Relaxed structures: I41/a BaMoO4(112) on Pa-3 FeS2(100)

1 cell of BaMoO4(112) on 2 of FeS2(100), with [1-10] along [011]; the film is strained by +2.3% and −3.6% in the plane and +0.7% along its normal. The learned potential PET-MAD placed the film on the substrate, for up to three pairs of terminations. DFT then relaxed up to 6 Å on each side of the interface, with the rest of the substrate held and the rest of the film rigid, and the same atoms of each slab alone.

The interface (12 Ba, 36 Fe, 12 Mo, 48 O and 72 S atoms), relaxed in r2SCAN+rVV10:
180
Lattice="5.3892 5.3892 0 -5.3892 5.3892 0 0 0 57.6" pbc="T T F"
S -0.646 2.061 6.788
S -2.053 4.755 6.791
S 3.337 4.755 6.791
S -0.646 7.45 6.788
Fe -0.049 0.066 7.508
Fe -2.644 2.758 7.508
Fe 2.745 2.758 7.508
Fe -0.049 5.455 7.508
S 0.63 3.357 7.925
S -3.325 6.05 7.927
S 2.064 6.05 7.927
S 0.63 8.746 7.925
S -0.619 0.629 9.46
S -2.073 3.322 9.46
S 3.316 3.322 9.46
S -0.619 6.018 9.46
Fe -0.005 2.689 10.071
Fe -2.685 5.382 10.072
Fe 2.704 5.382 10.072
Fe -0.005 8.078 10.071
S 0.629 4.759 10.687
S -3.321 7.453 10.687
S 2.068 7.453 10.687
S 0.629 10.148 10.687
S -0.619 2.075 12.131
S -2.075 4.77 12.131
S 3.314 4.77 12.131
S -0.619 7.465 12.131
Fe 0 0 12.75
Fe -2.695 2.695 12.75
Fe 2.695 2.695 12.75
Fe 0 5.389 12.75
S 0.619 3.314 13.369
S -3.314 6.008 13.369
S 2.075 6.008 13.369
S 0.619 8.703 13.369
S -0.619 0.619 14.826
S -2.075 3.314 14.826
S 3.314 3.314 14.826
S -0.619 6.008 14.826
Fe 0 2.695 15.445
Fe -2.695 5.389 15.445
Fe 2.695 5.389 15.445
Fe 0 8.084 15.445
S 2.075 2.075 16.064
S -4.77 4.77 16.064
S 0.619 4.77 16.064
S 2.076 7.465 16.064
S -0.619 2.075 17.52
S -2.075 4.77 17.52
S 3.314 4.77 17.52
S -0.619 7.465 17.52
Fe 0 0 18.14
Fe -2.695 2.695 18.14
Fe 2.695 2.695 18.14
Fe 0 5.389 18.14
S 0.619 3.314 18.759
S -3.314 6.008 18.759
S 2.075 6.008 18.759
S 0.619 8.703 18.759
S -0.619 0.619 20.215
S -2.075 3.314 20.215
S 3.314 3.314 20.215
S -0.619 6.008 20.215
Fe 0 2.695 20.834
Fe -2.695 5.389 20.834
Fe 2.695 5.389 20.834
Fe 0 8.084 20.834
S 2.075 2.075 21.453
S -4.77 4.77 21.453
S 0.619 4.77 21.453
S 2.076 7.465 21.453
S -0.619 2.075 22.91
S -2.075 4.77 22.91
S 3.314 4.77 22.91
S -0.619 7.465 22.91
Fe 0 0 23.529
Fe -2.695 2.695 23.529
Fe 2.695 2.695 23.529
Fe 0 5.389 23.529
S 0.619 3.314 24.148
S -3.314 6.008 24.148
S 2.075 6.008 24.148
S 0.619 8.703 24.148
S -2.067 3.321 25.593
S 3.313 3.313 25.602
S -0.619 6.009 25.614
S 4.761 6.014 25.581
Fe 0 2.695 26.214
Fe -2.69 5.389 26.222
Fe 2.692 5.387 26.22
Fe 0.002 8.081 26.235
S -4.76 4.759 26.803
S -3.309 7.466 26.844
S 2.069 7.458 26.828
S 0.612 4.768 26.87
S -0.629 2.051 28.3
S 3.321 4.741 28.308
S -2.068 4.743 28.364
S -0.626 7.436 28.381
Fe 2.668 8.036 28.801
Fe 0.031 10.728 28.754
Fe 0.017 5.343 28.939
Fe -2.721 8.05 28.884
S 0.593 3.287 29.537
S -3.398 6.028 29.463
S 2.102 6.053 29.49
S 0.663 8.767 29.492
O 3.107 3.112 30.739
O -0.406 5.71 30.919
O -1.756 3.329 32.025
Ba 0.087 1.08 32.288
Mo -1.36 5.058 32.275
Mo 2.972 3.539 32.431
O -2.754 6.092 32.424
O 3.11 5.311 32.538
Ba 1.379 7.353 32.484
O 1.402 3.121 33.158
O -0.989 8.28 33.26
O -0.424 5.33 33.766
O -3.968 4.275 34.041
O -0.861 1.29 34.793
O 1.705 6.879 35.147
O 2.95 4.347 35.628
Ba 0.428 3.471 35.692
Mo -3.656 4.806 35.686
O -3.437 6.568 35.723
Mo 3.16 6.098 35.765
Ba -0.9 7.427 35.775
O -2.171 4.072 36.335
O 0.342 9.707 36.661
O 0.326 5.601 37.405
O 3.418 6.509 37.469
O -1.978 7.792 38.215
O 0.571 2.773 38.46
O -3.671 5.559 38.986
Ba -2.057 3.285 39.109
Mo 0.599 5.985 39.118
Mo -3.415 7.305 39.128
Ba -0.761 10.003 39.137
O 0.855 7.731 39.265
O 2.002 5.127 39.785
O -0.835 5.495 40.035
O -0.851 1.39 40.778
O 2.24 2.297 40.842
O -3.155 3.58 41.588
O -0.606 9.34 41.833
O 0.541 6.736 42.36
Mo -0.579 1.773 42.491
Ba 2.155 4.462 42.482
Ba -1.939 5.792 42.51
Mo 0.797 8.482 42.501
O -0.322 3.519 42.638
O 0.824 0.916 43.158
O 3.377 6.673 43.408
O -2.029 7.956 44.152
O 1.063 8.864 44.215
O 1.057 4.757 44.961
O -1.784 5.128 45.206
Mo -1.764 8.401 45.845
O -0.591 2.558 45.884
Mo -0.369 4.316 45.901
O 3.805 4.761 45.924
Ba -4.407 5.624 45.88
Ba 2.29 7.014 45.957
O -0.299 7.702 46.568
O 2.254 2.463 46.818
O -3.054 3.872 47.607
O -0.037 4.844 47.554
O -0.23 0.554 48.251
O 2.291 6.254 48.705
Ba 0.977 2.772 49.192
Ba -0.258 7.056 49.204
Mo -2.84 4.33 49.322
Mo 3.802 5.531 49.335
O 3.497 3.764 49.497
O -2.791 6.11 49.478
O -1.275 3.831 49.952
O 1.234 8.996 50.223
O 4.204 6.257 50.833

The strained slab of I41/a BaMoO4(112) alone (12 Ba, 12 Mo and 48 O atoms), relaxed in r2SCAN+rVV10:
72
Lattice="5.3892 5.3892 0 -5.3892 5.3892 0 0 0 33.6" pbc="T T F"
O 2.559 2.84 6.782
O 0.165 5.454 7.411
O -2.715 5.26 7.658
O 3.275 5.319 8.137
O -1.205 2.972 8.179
Mo 2.97 3.55 8.285
Mo -1.163 4.755 8.311
Ba 0.414 0.92 8.412
Ba 1.647 7.417 8.399
O -0.905 8.207 8.898
O 1.623 3.124 9.38
O -0.962 5.229 10.023
O -3.946 4.248 10.057
O -0.854 1.222 10.791
O 1.696 6.781 11.031
Ba -0.896 7.468 11.648
Ba 0.404 3.458 11.736
O 2.973 4.327 11.683
Mo -3.622 4.777 11.713
O -3.405 6.536 11.746
Mo 3.155 6.076 11.76
O -2.214 3.962 12.419
O 0.337 9.725 12.646
O 0.321 5.619 13.389
O 3.413 6.527 13.453
O -1.983 7.81 14.199
O 0.566 2.791 14.444
O -3.676 5.577 14.97
Ba -2.062 3.303 15.093
Ba 4.623 4.632 15.121
Mo 0.594 6.003 15.102
Mo -3.42 7.323 15.112
O 0.85 7.749 15.249
O 1.997 5.145 15.769
O -0.84 5.513 16.019
O -0.856 1.408 16.763
O 2.235 2.315 16.826
O -3.16 3.598 17.572
O -0.611 9.358 17.817
O 0.535 6.754 18.344
Mo -0.584 1.791 18.475
Ba 2.15 4.481 18.466
Ba -1.944 5.81 18.494
Mo 0.792 8.501 18.485
O -0.327 3.537 18.622
O 0.819 0.934 19.142
O 3.372 6.691 19.392
O -2.034 7.974 20.136
O 1.058 8.882 20.199
O 1.052 4.775 20.945
O -1.789 5.146 21.19
Mo -1.768 8.419 21.829
O -0.596 2.576 21.868
Mo -0.374 4.335 21.885
O 3.8 4.779 21.908
Ba -4.412 5.643 21.864
Ba 2.285 7.032 21.941
O -0.304 7.72 22.552
O 2.249 2.481 22.802
O -0.042 4.862 23.538
O -3.058 3.89 23.591
O -0.235 0.572 24.235
O 2.286 6.272 24.689
Ba 0.972 2.79 25.176
Ba -0.263 7.074 25.188
Mo -2.845 4.348 25.306
Mo 3.797 5.549 25.319
O 3.492 3.782 25.481
O -2.796 6.128 25.462
O -1.28 3.85 25.936
O 1.229 9.014 26.207
O 4.199 6.275 26.817
